Relaxed structures from a DFT study of Ga on Si's site next to interstitial H in SiO2 (P3221)

They can include metastable forms, forms that only their symmetry keeps from distorting, and reference structures, such as a clean host or a free molecule. Many lattices were held, and may come from another functional. Learned potentials proposed many of the starting structures, and made any amorphous part.

A supercell with the defect (1 Ga, 1 H, 96 O and 47 Si atoms), relaxed in r2SCAN:
145
Lattice="-12.2981 4.2602 0 -2.4596 -12.7805 0 7.3788 4.2602 10.8321" pbc="T T T"
Si -8.509 -6.275 0.018
Si -1.174 -1.959 0.019
O -4.643 -10.285 0.631
O -7.017 -6.047 0.592
O -2.169 -6.027 0.589
O -9.522 -1.783 0.636
O -4.626 -1.758 0.634
O -7.111 2.502 0.639
O -11.798 -5.89 0.691
O -12.052 2.675 0.726
H 0.212 0.474 0.944
O -9.592 1.766 1.099
O -2.258 -11.348 1.16
O -4.588 -6.771 1.189
O -11.991 -2.473 1.16
O -7.068 -2.505 1.17
O -2.177 -2.486 1.171
O -4.641 1.784 1.158
O -9.416 -6.791 1.252
Si -3.716 -10.837 1.817
Si -10.902 -6.521 1.844
Si -6.064 -6.542 1.801
Si -1.168 -6.514 1.761
Si -8.53 -2.276 1.813
Si -3.65 -2.288 1.809
Si -11.01 2.027 1.809
Si -6.105 2.008 1.8
O -11.498 -7.918 2.419
O -6.592 -7.927 2.443
O -1.634 -7.902 2.434
O -4.164 -3.681 2.433
O 0.727 -3.621 2.394
O -6.61 0.615 2.434
O -9.044 -3.66 2.458
O -1.838 0.601 2.462
O -3.443 -9.708 2.906
O -1.134 -5.384 2.924
O -6.042 -5.421 2.969
O -3.621 -1.203 3.012
O -8.473 -1.148 2.973
O 1.406 -1.147 2.996
O -6.036 3.122 2.969
O -10.829 -5.492 3.096
Si -7.546 -8.522 3.609
Si -2.565 -8.529 3.584
Si -5.095 -4.286 3.613
Si -0.183 -4.259 3.576
Si -7.53 -0.003 3.611
Si -9.949 4.272 3.612
Si -9.942 -4.275 3.656
Si -2.72 -0.041 3.662
O -3.545 -7.411 4.198
O -1.091 -3.106 4.244
O 1.392 1.153 4.234
O -8.466 -7.364 4.251
O -10.905 -3.134 4.263
O -6.007 -3.133 4.274
O -3.648 1.097 4.318
O -8.455 1.152 4.258
O 0.772 -4.888 4.718
O -1.662 -9.139 4.775
O -4.154 -4.923 4.764
O -8.976 -4.832 4.829
O -6.575 -0.617 4.759
O -1.708 -0.619 4.778
O -4.156 3.623 4.773
O -9.024 3.666 4.786
Si -8.502 -6.253 5.427
Si -3.609 -6.308 5.382
Si 1.311 -6.249 5.399
Si -6.068 -1.996 5.425
Si -1.148 -1.992 5.415
Si -8.52 2.272 5.423
Si 1.312 2.253 5.417
Si -3.655 2.251 5.457
O -7.028 -6.063 6.046
O -2.149 -6.058 6.018
O -9.535 -1.724 6.046
O 0.313 -1.728 6.043
O -4.603 -1.764 6.063
O -7.066 2.52 6.071
O -2.17 2.461 6.051
O 2.764 2.483 6.074
O -4.587 -6.87 6.539
O 0.313 -6.743 6.572
O -7.085 -2.457 6.59
O -2.132 -2.503 6.587
O 2.761 -2.488 6.574
O 0.293 1.74 6.563
O -7.055 6.03 6.588
O -4.628 1.794 6.66
Si -6.036 -6.609 7.196
Si -1.154 -6.529 7.202
Si -3.602 -2.295 7.22
Si -8.545 -2.217 7.231
Si 1.305 -2.236 7.219
Si -1.162 1.973 7.222
Si 3.78 1.991 7.229
Si -6.106 2.016 7.27
O -4.099 -3.715 7.794
O 0.754 -3.617 7.844
O -4.151 4.8 7.819
O -1.664 -7.913 7.855
O 3.225 -7.869 7.861
O -6.654 0.634 7.884
O -1.681 0.593 7.877
O 3.271 0.612 7.891
O -5.934 -5.525 8.377
O -1.107 -5.398 8.358
O 3.77 -5.358 8.395
O -3.542 -1.196 8.41
O 1.371 -1.118 8.384
O -6.065 3.136 8.44
O -1.084 3.108 8.373
O 3.839 3.117 8.388
Si 2.292 -8.496 9.015
Si -5.076 -4.287 8.959
Si -0.18 -4.247 9.003
Si -2.612 -0.037 9.047
Si 2.289 0.034 9.042
Si -5.064 4.253 9.034
Si -0.162 4.268 9.014
Si 4.651 -4.169 9.053
O -6.089 -3.169 9.468
O 3.682 -2.964 9.553
O 1.34 1.203 9.624
O -1.1 5.43 9.624
O 1.334 -7.369 9.656
O -1.121 -3.12 9.666
O -3.553 1.115 9.671
O -5.925 5.446 9.704
O 0.765 -4.861 10.166
O -4.148 -4.84 10.176
O -1.67 -0.631 10.219
O -4.105 3.634 10.174
O 0.752 3.676 10.212
O 5.677 3.681 10.203
O 3.174 -0.532 10.274
O -6.835 -0.382 10.345
Ga -5.97 -1.889 10.711
Si 1.267 -6.245 10.812
Si 3.722 -1.953 10.818
Si -3.602 2.246 10.824
Si 1.286 2.284 10.826
Si -1.18 6.544 10.795
